Relaxed structures: F-43m CdTe(111)A on R-3c Al2O3(0001)

4 cells of CdTe(111)A on 4 of Al2O3(0001), with [01-1] along [1-210]; the film is strained by +2.9% and +2.9% in the plane and −2.2% along its normal. The learned potential PET-MAD placed the film on the substrate, for up to three pairs of terminations. DFT then relaxed up to 6 Å on each side of the interface, with the rest of the substrate held and the rest of the film rigid, and the same atoms of each slab alone.

The interface (64 Al, 24 Cd, 96 O and 24 Te atoms), relaxed in r2SCAN+rVV10:
208
Lattice="9.4981 0 0 -4.7491 8.2256 0 0 0 53.76" pbc="T T F"
Al 0.001 2.742 7.39
Al 4.75 2.742 7.39
Al -2.374 6.855 7.39
Al 2.375 6.855 7.39
O 3.249 0.062 7.583
O 7.998 0.062 7.583
O 0.804 1.268 7.583
O 5.553 1.268 7.583
O 3.071 2.781 7.582
O 7.82 2.781 7.582
O 0.875 4.175 7.583
O 5.624 4.175 7.583
O -1.571 5.381 7.583
O 3.178 5.381 7.583
O 0.697 6.894 7.582
O 5.446 6.894 7.582
Al 2.375 1.37 8.465
Al 7.124 1.37 8.465
Al 0 5.483 8.465
Al 4.749 5.483 8.465
Al 0 0 8.729
Al 4.749 0 8.729
Al -2.374 4.112 8.729
Al 2.375 4.112 8.729
O 1.637 0.089 9.729
O 6.386 0.089 9.729
O 3.853 1.371 9.73
O 8.602 1.371 9.73
O 1.634 2.649 9.729
O 6.383 2.649 9.729
O -0.737 4.202 9.729
O 4.012 4.202 9.729
O 1.478 5.484 9.73
O 6.227 5.484 9.73
O -0.74 6.762 9.729
O 4.009 6.762 9.729
Al 0 2.741 10.604
Al 4.749 2.741 10.604
Al -2.375 6.854 10.604
Al 2.375 6.854 10.604
Al 2.374 1.371 11.061
Al 7.123 1.371 11.061
Al 0 5.484 11.061
Al 4.749 5.484 11.061
O 0.727 1.482 11.906
O 5.476 1.482 11.906
O -1.454 2.742 11.906
O 3.295 2.742 11.906
O 0.727 4.001 11.906
O 5.476 4.001 11.906
O -1.647 5.595 11.906
O 3.102 5.595 11.906
O -3.829 6.855 11.906
O 0.92 6.855 11.906
O -1.647 8.114 11.906
O 3.102 8.114 11.906
Al 0 0 12.744
Al 4.749 0 12.744
Al -2.375 4.113 12.744
Al 2.375 4.113 12.744
Al 0 2.742 13.227
Al 4.749 2.742 13.227
Al -2.375 6.855 13.227
Al 2.374 6.855 13.227
O 1.454 0 14.065
O 6.203 0 14.065
O -0.727 1.26 14.065
O 4.022 1.26 14.065
O 1.647 2.853 14.065
O 6.396 2.853 14.065
O -0.92 4.113 14.065
O 3.829 4.113 14.065
O -3.102 5.372 14.065
O 1.647 5.372 14.065
O -0.727 6.966 14.065
O 4.022 6.966 14.065
Al 2.374 1.371 14.903
Al 7.124 1.371 14.903
Al 0 5.484 14.903
Al 4.749 5.484 14.903
Al 0 0 15.386
Al 4.749 0 15.386
Al -2.375 4.113 15.386
Al 2.375 4.113 15.386
O 3.102 0.111 16.224
O 7.851 0.111 16.224
O 0.92 1.371 16.224
O 5.669 1.371 16.224
O 3.102 2.631 16.224
O 7.851 2.631 16.224
O 0.727 4.224 16.224
O 5.476 4.224 16.224
O -1.454 5.484 16.224
O 3.295 5.484 16.224
O 0.727 6.743 16.224
O 5.476 6.743 16.224
Al 0 2.742 17.062
Al 4.749 2.742 17.062
Al -2.375 6.855 17.062
Al 2.374 6.855 17.062
Al 2.374 1.371 17.545
Al 7.124 1.371 17.545
Al 0 5.484 17.545
Al 4.749 5.484 17.545
O -0.727 1.482 18.383
O 4.022 1.482 18.383
O 1.454 2.742 18.383
O 6.203 2.742 18.383
O -0.727 4.001 18.383
O 4.022 4.001 18.383
O -3.102 5.595 18.383
O 1.647 5.595 18.383
O -0.92 6.855 18.383
O 3.829 6.855 18.383
O -3.102 8.114 18.383
O 1.647 8.114 18.383
Al 0 0 19.227
Al -2.371 4.115 19.217
Al 2.371 4.115 19.216
Al 0 8.222 19.216
Al -0.001 2.743 19.698
Al 4.748 2.742 19.693
Al -2.373 6.856 19.7
Al 2.375 6.854 19.699
O 3.278 0.018 20.54
O 7.846 2.83 20.544
O 0.91 4.106 20.547
O -1.647 5.384 20.542
O 3.127 5.381 20.542
O 0.738 6.961 20.544
O 8.034 0.003 20.571
O 0.736 1.271 20.573
O 5.488 1.281 20.562
O 3.11 2.834 20.565
O 5.647 4.114 20.568
O 5.477 6.956 20.569
Al 2.376 1.357 21.502
Al 7.131 1.375 21.497
Al -0.001 5.489 21.537
Al 4.745 5.491 21.504
Al 4.75 0.005 21.81
Al -2.381 4.126 21.811
Al 2.376 4.112 21.805
Al -4.745 8.225 21.849
O 1.6 0.075 22.733
O 6.339 0.124 22.713
O 3.863 1.323 22.716
O 8.635 1.344 22.74
O 1.679 2.678 22.728
O 6.435 2.691 22.727
O -0.816 4.226 22.652
O 3.957 4.226 22.72
O 1.5 5.408 22.657
O 6.229 5.444 22.724
O -0.684 6.822 22.661
O 4.006 6.807 22.74
Al 4.753 2.744 23.098
Al -0.004 2.814 23.125
Al 2.298 6.829 23.137
Al -2.307 6.822 23.171
Cd 7.215 1.391 24.786
Cd 2.218 1.472 24.788
Cd 4.656 5.646 24.781
Te 4.687 2.836 25.795
Te -0.102 3.017 25.798
Te 2.222 6.933 25.802
Te -2.533 7.025 25.812
Cd 0.135 2.439 28.54
Cd -2.162 6.606 28.577
Cd 2.552 6.668 28.596
Cd 4.859 2.574 28.668
Te -2.221 3.888 29.406
Te 2.461 3.924 29.4
Te -4.565 7.981 29.422
Te 0.156 8.047 29.407
Cd -2.281 3.958 32.241
Cd 2.468 3.958 32.241
Cd -4.656 8.071 32.241
Cd 0.093 8.071 32.241
Te 2.468 1.217 33.09
Te 7.217 1.217 33.09
Te 0.093 5.33 33.09
Te 4.842 5.33 33.09
Cd 2.468 1.216 35.927
Cd 7.217 1.216 35.927
Cd 0.093 5.329 35.927
Cd 4.842 5.329 35.927
Te 0.093 2.588 36.776
Te 4.842 2.588 36.776
Te -2.281 6.7 36.776
Te 2.468 6.7 36.776
Cd 0.093 2.587 39.612
Cd 4.842 2.587 39.612
Cd -2.281 6.7 39.612
Cd 2.468 6.7 39.612
Te -2.281 3.959 40.461
Te 2.468 3.959 40.461
Te -4.656 8.071 40.461
Te 0.093 8.071 40.461
Cd 4.844 0.124 43.308
Cd 2.709 3.814 43.322
Cd 6.964 3.803 43.323
Cd -4.654 8.069 43.332
Te 0.087 5.32 43.631
Te 2.442 1.191 44.317
Te 7.242 1.188 44.322
Te 4.841 5.36 44.312
Cd 0.098 5.56 46.338

The strained slab of F-43m CdTe(111)A alone (24 Cd and 24 Te atoms), relaxed in r2SCAN+rVV10:
48
Lattice="9.4981 0 0 -4.7491 8.2256 0 0 0 34.56" pbc="T T F"
Cd 2.309 1.132 6.97
Cd 7.397 1.144 6.969
Te 4.856 2.613 6.984
Te 0.107 2.806 6.956
Cd 4.863 5.562 6.968
Te -2.075 6.613 6.955
Te 2.31 6.627 6.952
Cd 0.106 2.623 9.79
Cd 4.855 2.606 9.847
Cd -2.256 6.71 9.79
Cd 2.462 6.71 9.788
Te -2.268 3.974 10.682
Te 2.483 3.975 10.682
Te -4.643 8.087 10.659
Te 0.106 8.09 10.682
Cd -2.277 3.974 13.507
Cd 2.472 3.974 13.507
Cd -4.651 8.086 13.507
Cd 0.098 8.086 13.507
Te 2.472 1.232 14.356
Te 7.221 1.232 14.356
Te 0.098 5.345 14.356
Te 4.847 5.345 14.356
Cd 2.472 1.232 17.192
Cd 7.221 1.232 17.192
Cd 0.098 5.345 17.192
Cd 4.847 5.345 17.192
Te 0.098 2.603 18.041
Te 4.847 2.603 18.041
Te -2.277 6.716 18.041
Te 2.472 6.716 18.041
Cd 0.098 2.603 20.878
Cd 4.847 2.603 20.878
Cd -2.277 6.716 20.878
Cd 2.472 6.716 20.878
Te -2.277 3.974 21.727
Te 2.472 3.974 21.727
Te -4.651 8.087 21.727
Te 0.098 8.087 21.727
Cd 4.848 0.14 24.573
Cd 2.713 3.829 24.588
Cd 6.968 3.818 24.588
Cd -4.65 8.084 24.597
Te 0.091 5.335 24.896
Te 2.446 1.207 25.582
Te 7.247 1.203 25.587
Te 4.845 5.375 25.577
Cd 0.103 5.575 27.603

The interface (64 Al, 24 Cd, 96 O and 24 Te atoms), relaxed in r2SCAN+rVV10:
208
Lattice="9.4981 0 0 -4.7491 8.2256 0 0 0 53.76" pbc="T T F"
Al 0.001 2.742 7.102
Al 4.75 2.742 7.102
Al -2.374 6.855 7.102
Al 2.375 6.855 7.102
O 3.249 0.062 7.295
O 7.998 0.062 7.295
O 0.804 1.268 7.295
O 5.553 1.268 7.295
O 3.071 2.781 7.295
O 7.82 2.781 7.295
O 0.875 4.175 7.295
O 5.624 4.175 7.295
O -1.571 5.381 7.295
O 3.178 5.381 7.295
O 0.697 6.894 7.295
O 5.446 6.894 7.295
Al 2.375 1.37 8.178
Al 7.124 1.37 8.178
Al 0 5.483 8.178
Al 4.749 5.483 8.178
Al 0 0 8.441
Al 4.749 0 8.441
Al -2.374 4.112 8.441
Al 2.375 4.112 8.441
O 1.637 0.089 9.442
O 6.386 0.089 9.442
O 3.853 1.371 9.443
O 8.602 1.371 9.443
O 1.634 2.649 9.441
O 6.383 2.649 9.441
O -0.737 4.202 9.442
O 4.012 4.202 9.442
O 1.478 5.484 9.443
O 6.227 5.484 9.443
O -0.74 6.762 9.441
O 4.009 6.762 9.441
Al 0 2.741 10.316
Al 4.749 2.741 10.316
Al -2.375 6.854 10.316
Al 2.375 6.854 10.316
Al 2.374 1.371 10.773
Al 7.123 1.371 10.773
Al 0 5.484 10.773
Al 4.749 5.484 10.773
O 0.727 1.482 11.619
O 5.476 1.482 11.619
O -1.454 2.742 11.619
O 3.295 2.742 11.619
O 0.727 4.001 11.619
O 5.476 4.001 11.619
O -1.647 5.595 11.619
O 3.102 5.595 11.619
O -3.829 6.855 11.619
O 0.92 6.855 11.619
O -1.647 8.114 11.619
O 3.102 8.114 11.619
Al 0 0 12.457
Al 4.749 0 12.457
Al -2.375 4.113 12.457
Al 2.375 4.113 12.457
Al 0 2.742 12.94
Al 4.749 2.742 12.94
Al -2.375 6.855 12.94
Al 2.374 6.855 12.94
O 1.454 0 13.778
O 6.203 0 13.778
O -0.727 1.26 13.778
O 4.022 1.26 13.778
O 1.647 2.853 13.778
O 6.396 2.853 13.778
O -0.92 4.113 13.778
O 3.829 4.113 13.778
O -3.102 5.372 13.778
O 1.647 5.372 13.778
O -0.727 6.966 13.778
O 4.022 6.966 13.778
Al 2.374 1.371 14.616
Al 7.124 1.371 14.616
Al 0 5.484 14.616
Al 4.749 5.484 14.616
Al 0 0 15.098
Al 4.749 0 15.098
Al -2.375 4.113 15.098
Al 2.375 4.113 15.098
O 3.102 0.111 15.937
O 7.851 0.111 15.937
O 0.92 1.371 15.937
O 5.669 1.371 15.937
O 3.102 2.631 15.937
O 7.851 2.631 15.937
O 0.727 4.224 15.937
O 5.476 4.224 15.937
O -1.454 5.484 15.937
O 3.295 5.484 15.937
O 0.727 6.743 15.937
O 5.476 6.743 15.937
Al 0 2.742 16.774
Al 4.749 2.742 16.774
Al -2.375 6.855 16.774
Al 2.374 6.855 16.774
Al 2.374 1.371 17.257
Al 7.124 1.371 17.257
Al 0 5.484 17.257
Al 4.749 5.484 17.257
O -0.727 1.482 18.095
O 4.022 1.482 18.095
O 1.454 2.742 18.095
O 6.203 2.742 18.095
O -0.727 4.001 18.095
O 4.022 4.001 18.095
O -3.102 5.595 18.095
O 1.647 5.595 18.095
O -0.92 6.855 18.095
O 3.829 6.855 18.095
O -3.102 8.114 18.095
O 1.647 8.114 18.095
Al 9.491 -0.001 18.945
Al 2.377 4.119 18.945
Al 0.004 8.22 18.945
Al -2.375 4.113 18.952
Al 0.001 2.74 19.386
Al 4.748 2.741 19.386
Al -2.374 6.856 19.386
Al 2.375 6.854 19.418
O 3.118 5.372 20.249
O 8.036 0.012 20.25
O 0.736 1.294 20.288
O 5.481 1.29 20.281
O -1.624 2.835 20.288
O 3.128 2.829 20.289
O 0.891 4.1 20.28
O 5.642 4.102 20.287
O -1.644 5.401 20.288
O -3.997 6.946 20.28
O 0.721 6.953 20.25
O -1.488 8.216 20.288
Al 7.126 1.349 21.284
Al 2.375 1.371 21.29
Al 0.017 5.496 21.283
Al 4.73 5.492 21.284
Al 2.377 4.134 21.546
Al 0.017 8.212 21.547
Al 4.73 8.218 21.546
Al -2.375 4.112 21.558
O 1.555 0.109 22.428
O 6.335 0.081 22.389
O 3.878 1.291 22.428
O 8.622 1.304 22.433
O 1.692 2.712 22.427
O 6.433 2.695 22.431
O -0.802 4.223 22.43
O 3.942 4.22 22.433
O 1.51 5.445 22.386
O 6.242 5.419 22.43
O -0.691 6.814 22.434
O 4.027 6.811 22.386
Al 0.006 2.742 22.464
Al 4.747 2.736 22.464
Al -2.378 6.859 22.464
Al 2.375 6.853 22.827
Te 2.381 6.821 25.489
Cd 7.138 1.107 26.984
Cd 0.202 5.561 26.985
Cd 4.56 5.556 26.977
Te 7.129 4.075 27.558
Cd 2.391 1.328 28.01
Te 2.38 4.046 28.165
Te -4.714 8.197 28.169
Te -0.005 8.198 28.183
Cd 7.146 4.061 30.556
Cd 2.396 4.054 30.973
Cd -4.721 8.179 30.976
Cd 0.013 8.179 30.988
Te 0.019 2.692 31.716
Te 4.768 2.692 31.716
Te -2.356 6.805 31.716
Te 2.393 6.805 31.716
Cd 0.018 2.692 34.552
Cd 4.768 2.692 34.552
Cd -2.356 6.805 34.552
Cd 2.393 6.805 34.552
Te 2.393 1.321 35.401
Te 7.142 1.321 35.401
Te 0.019 5.434 35.401
Te 4.768 5.434 35.401
Cd 2.393 1.321 38.238
Cd 7.142 1.321 38.238
Cd 0.018 5.434 38.238
Cd 4.768 5.434 38.238
Te 2.393 4.063 39.087
Te 7.142 4.063 39.087
Te 0.019 8.176 39.087
Te 4.768 8.176 39.087
Cd 2.393 4.063 41.923
Cd 7.142 4.063 41.923
Cd 0.019 8.176 41.923
Cd 4.768 8.176 41.923
Te -2.356 6.806 42.7
Te 0.006 2.685 42.784
Te 4.779 2.686 42.783
Te 2.394 6.819 42.785
Cd 0.587 3.012 45.533
Cd 4.233 3.017 45.539
Cd 2.406 6.175 45.54
Cd -2.341 6.811 45.534
Te 2.41 1.263 46.67
Te -0.026 5.468 46.667
Te 4.839 5.475 46.667

The strained slab of F-43m CdTe(111)A alone (24 Cd and 24 Te atoms), relaxed in r2SCAN+rVV10:
48
Lattice="9.4981 0 0 -4.7491 8.2256 0 0 0 34.56" pbc="T T F"
Te 4.776 2.675 6.571
Cd 2.678 1.469 8.263
Cd 6.871 1.467 8.262
Cd 4.774 5.095 8.26
Te 4.767 8.163 8.834
Cd 0.026 5.418 9.373
Te -2.332 4.062 9.477
Te 2.381 4.06 9.483
Te 0.021 8.138 9.475
Cd 4.777 8.157 11.802
Cd 2.391 4.051 12.295
Cd 7.158 4.05 12.291
Cd 0.026 8.149 12.289
Te 0.024 2.676 13.01
Te 4.773 2.676 13.01
Te -2.351 6.789 13.01
Te 2.398 6.789 13.01
Cd 0.023 2.676 15.847
Cd 4.773 2.676 15.847
Cd -2.351 6.789 15.847
Cd 2.398 6.789 15.847
Te 2.398 1.305 16.696
Te 7.147 1.305 16.696
Te 0.024 5.418 16.696
Te 4.773 5.418 16.696
Cd 2.398 1.305 19.532
Cd 7.147 1.305 19.532
Cd 0.023 5.418 19.532
Cd 4.772 5.418 19.532
Te 2.398 4.047 20.381
Te 7.147 4.047 20.381
Te 0.024 8.16 20.381
Te 4.773 8.16 20.381
Cd 2.398 4.047 23.218
Cd 7.147 4.047 23.218
Cd 0.023 8.159 23.218
Cd 4.772 8.159 23.218
Te -2.351 6.789 23.995
Te 0.011 2.669 24.079
Te 4.784 2.67 24.077
Te 2.399 6.803 24.08
Cd 0.592 2.996 26.828
Cd 4.238 3.001 26.834
Cd 2.411 6.158 26.835
Cd -2.336 6.795 26.829
Te 2.415 1.246 27.965
Te -0.021 5.451 27.962
Te 4.844 5.458 27.962
